Relaxed surfaces of CaBiO2Cl (P21/m)

Miller indices refer to the conventional cell with roughly a = 6.4 Å, b = 4.1 Å, c = 7.7 Å, beta = 105.1°. A slab's termination, or an adsorbate's site, needn't be the most stable one. Unless it was free, the lattice is the bulk crystal's, which may come from another functional.

A (100) slab (6 Bi, 6 Ca, 6 Cl and 12 O atoms), relaxed in r2SCAN+rVV10:
30
Lattice="4.0949 0 0 0 7.7254 0 0 0 32.6647" pbc="T T F"
Cl 1.024 4.433 7.591
Bi 3.071 6.687 9.032
Ca 3.071 3.079 9.136
O 1.024 6.928 9.953
O 1.024 2.747 10.147
O 3.071 0.824 10.267
O 3.071 5.051 10.289
Bi 1.024 0.995 11.243
Ca 1.024 4.775 11.269
Cl 3.071 3.184 12.886
Cl 1.024 6.202 13.639
Bi 3.071 0.649 15.224
Ca 3.071 4.619 15.272
O 1.024 0.849 16.156
O 1.024 4.371 16.276
O 3.071 6.654 16.389
O 3.071 2.451 16.508
Bi 1.024 2.651 17.44
Ca 1.024 6.406 17.392
Cl 3.071 4.823 19.025
Cl 1.024 0.116 19.779
Bi 3.071 2.305 21.421
Ca 3.071 6.25 21.395
O 1.024 2.476 22.397
O 1.024 5.974 22.376
O 3.071 0.552 22.518
O 3.071 4.097 22.711
Ca 1.024 0.221 23.529
Bi 1.024 4.338 23.633
Cl 3.071 6.592 25.074

A (10-1) slab (6 Bi, 6 Ca, 6 Cl and 12 O atoms), relaxed in r2SCAN+rVV10:
30
Lattice="4.0949 0 0 0 8.6302 0 0 0 29.7787" pbc="T T F"
O 3.071 6.614 7.645
Bi 3.071 0.01 7.95
Cl 3.071 3.535 8.064
Ca 1.024 5.716 8.104
O 1.024 8.169 8.73
O 3.071 0.428 10.101
Ca 3.071 2.854 10.738
Cl 1.024 5.125 10.766
Bi 1.024 8.553 10.915
O 1.024 1.961 11.288
O 3.071 3.491 12.983
Bi 3.071 5.524 13.398
Ca 1.024 2.606 13.515
Cl 3.071 0.334 13.565
O 1.024 5.003 14.195
O 3.071 5.874 15.584
Cl 1.024 1.913 16.214
Ca 3.071 8.271 16.263
Bi 1.024 5.353 16.381
O 1.024 7.387 16.795
O 3.071 0.286 18.491
Bi 3.071 2.325 18.864
Cl 3.071 5.752 19.012
Ca 1.024 8.023 19.041
O 1.024 1.819 19.678
O 3.071 2.708 21.049
Ca 3.071 5.161 21.675
Cl 1.024 7.342 21.715
Bi 1.024 2.237 21.828
O 1.024 4.263 22.134

A (20-1) slab (8 Bi, 8 Ca, 8 Cl and 16 O atoms), relaxed in r2SCAN+rVV10:
40
Lattice="4.0949 0 0 0 15.1007 0 0 0 27.2646" pbc="T T F"
Bi 3.071 6.563 7.615
O 3.071 4.58 8.037
Cl 1.024 12.055 8.235
O 1.024 6.414 8.482
Ca 1.024 3.879 8.805
Ca 3.071 10.312 9.221
O 3.071 7.747 9.439
Cl 3.071 1.89 9.525
O 1.024 9.577 10.032
Bi 1.024 7.558 10.417
Bi 3.071 13.689 10.525
O 3.071 11.658 11.031
Cl 1.024 4.329 11.488
O 1.024 13.511 11.466
Ca 1.024 11.052 11.826
Ca 3.071 2.193 12.278
O 3.071 14.816 12.445
Cl 3.071 8.873 12.68
O 1.024 1.553 13.089
Bi 1.024 14.601 13.375
Bi 3.071 5.6 13.889
O 3.071 3.547 14.175
Cl 1.024 11.328 14.585
O 1.024 5.385 14.82
Ca 1.024 2.908 14.987
Ca 3.071 9.149 15.439
Cl 3.071 0.772 15.776
O 3.071 6.69 15.799
O 1.024 8.543 16.233
Bi 1.024 6.512 16.74
Bi 3.071 12.643 16.848
O 3.071 10.624 17.232
Cl 1.024 3.21 17.739
O 1.024 12.454 17.826
Ca 1.024 9.889 18.043
Ca 3.071 1.221 18.459
O 3.071 13.787 18.782
Cl 3.071 8.147 19.03
O 1.024 0.52 19.228
Bi 1.024 13.638 19.649
